Relaxed structures: AgIn3As2Te2

In AgIn3As2Te2, every In atom was replaced by Sc, Ga, Y or Bi. Each began in the structure of AgIn3As2Te2, and the atoms and the lattice relaxed within its symmetry.

AgIn3As2Te2 (P-4m2), relaxed in optPBE-vdW (VASP):
{"group": "P-4m2", "cell": {"a": 4.487, "c": 12.992}, "sites": [["Ag", "1a", 0, 0, 0], ["As", "2g", 0, 0.5, 0.3828], ["In", "1d", 0, 0, 0.5], ["In", "2f", 0.5, 0.5, 0.266], ["Te", "2g", 0, 0.5, 0.8703]]}

AgSc3As2Te2 (P-4m2), unstable to distortion according to a learned potential, relaxed in PBEsol (VASP):
{"group": "P-4m2", "cell": {"a": 4.863, "c": 9.183}, "sites": [["Ag", "1a", 0, 0, 0], ["As", "2g", 0, 0.5, 0.4065], ["Sc", "1d", 0, 0, 0.5], ["Sc", "2f", 0.5, 0.5, 0.3086], ["Te", "2g", 0, 0.5, 0.8481]]}

AgSc3As2Te2 (P-4m2), unstable to distortion according to a learned potential, relaxed in optPBE-vdW (VASP):
{"group": "P-4m2", "cell": {"a": 4.891, "c": 9.79}, "sites": [["Ag", "1a", 0, 0, 0], ["As", "2g", 0, 0.5, 0.4047], ["Sc", "1d", 0, 0, 0.5], ["Sc", "2f", 0.5, 0.5, 0.305], ["Te", "2g", 0, 0.5, 0.8456]]}

AgGa3As2Te2 (P-4m2), relaxed in PBEsol (VASP):
{"group": "P-4m2", "cell": {"a": 4.135, "c": 12.241}, "sites": [["Ag", "1a", 0, 0, 0], ["As", "2g", 0, 0.5, 0.3875], ["Ga", "1d", 0, 0, 0.5], ["Ga", "2f", 0.5, 0.5, 0.2758], ["Te", "2g", 0, 0.5, 0.8563]]}

AgGa3As2Te2 (P-4m2), relaxed in optPBE-vdW (VASP):
{"group": "P-4m2", "cell": {"a": 4.215, "c": 12.583}, "sites": [["Ag", "1a", 0, 0, 0], ["As", "2g", 0, 0.5, 0.3882], ["Ga", "1d", 0, 0, 0.5], ["Ga", "2f", 0.5, 0.5, 0.2769], ["Te", "2g", 0, 0.5, 0.8539]]}

AgY3As2Te2 (P-4m2), unstable to distortion according to a learned potential, relaxed in PBEsol (VASP) (doubtful: it relaxed to a cell whose proportions differ from the given one's by over 8%):
{"group": "P-4m2", "cell": {"a": 5.184, "c": 8.78}, "sites": [["Ag", "1a", 0, 0, 0], ["As", "2g", 0, 0.5, 0.4016], ["Te", "2g", 0, 0.5, 0.8737], ["Y", "1d", 0, 0, 0.5], ["Y", "2f", 0.5, 0.5, 0.2891]]}

AgY3As2Te2 (P-4m2), unstable to distortion according to a learned potential, relaxed in optPBE-vdW (VASP):
{"group": "P-4m2", "cell": {"a": 5.213, "c": 9.485}, "sites": [["Ag", "1a", 0, 0, 0], ["As", "2g", 0, 0.5, 0.4015], ["Te", "2g", 0, 0.5, 0.8636], ["Y", "1d", 0, 0, 0.5], ["Y", "2f", 0.5, 0.5, 0.293]]}

AgBi3As2Te2 (P-4m2), unstable to distortion according to a learned potential, relaxed in PBEsol (VASP):
{"group": "P-4m2", "cell": {"a": 4.981, "c": 11.354}, "sites": [["Ag", "1a", 0, 0, 0], ["As", "2g", 0, 0.5, 0.3793], ["Bi", "1d", 0, 0, 0.5], ["Bi", "2f", 0.5, 0.5, 0.2533], ["Te", "2g", 0, 0.5, 0.8951]]}

AgBi3As2Te2 (P-4m2), unstable to distortion according to a learned potential, relaxed in optPBE-vdW (VASP):
{"group": "P-4m2", "cell": {"a": 5.035, "c": 12.009}, "sites": [["Ag", "1a", 0, 0, 0], ["As", "2g", 0, 0.5, 0.3795], ["Bi", "1d", 0, 0, 0.5], ["Bi", "2f", 0.5, 0.5, 0.2536], ["Te", "2g", 0, 0.5, 0.891]]}

AgSc3As2Te2 (P-4m2), held on the lattice of AgIn3As2Te2, relaxed in r2SCAN (VASP):
{"group": "P-4m2", "cell": {"a": 4.416, "c": 12.801}, "sites": [["Ag", "1a", 0, 0, 0], ["As", "2g", 0, 0.5, 0.3847], ["Sc", "1d", 0, 0, 0.5], ["Sc", "2f", 0.5, 0.5, 0.269], ["Te", "2g", 0, 0.5, 0.8652]]}

AgSc3As2Te2 (P-4m2), held on the lattice of AgIn3As2Te2, relaxed in PBEsol (VASP):
{"group": "P-4m2", "cell": {"a": 4.4, "c": 12.638}, "sites": [["Ag", "1a", 0, 0, 0], ["As", "2g", 0, 0.5, 0.3843], ["Sc", "1d", 0, 0, 0.5], ["Sc", "2f", 0.5, 0.5, 0.2683], ["Te", "2g", 0, 0.5, 0.8674]]}

AgSc3As2Te2 (P-4m2), held on the lattice of AgIn3As2Te2, relaxed in optPBE-vdW (VASP):
{"group": "P-4m2", "cell": {"a": 4.491, "c": 12.977}, "sites": [["Ag", "1a", 0, 0, 0], ["As", "2g", 0, 0.5, 0.3856], ["Sc", "1d", 0, 0, 0.5], ["Sc", "2f", 0.5, 0.5, 0.2709], ["Te", "2g", 0, 0.5, 0.8619]]}
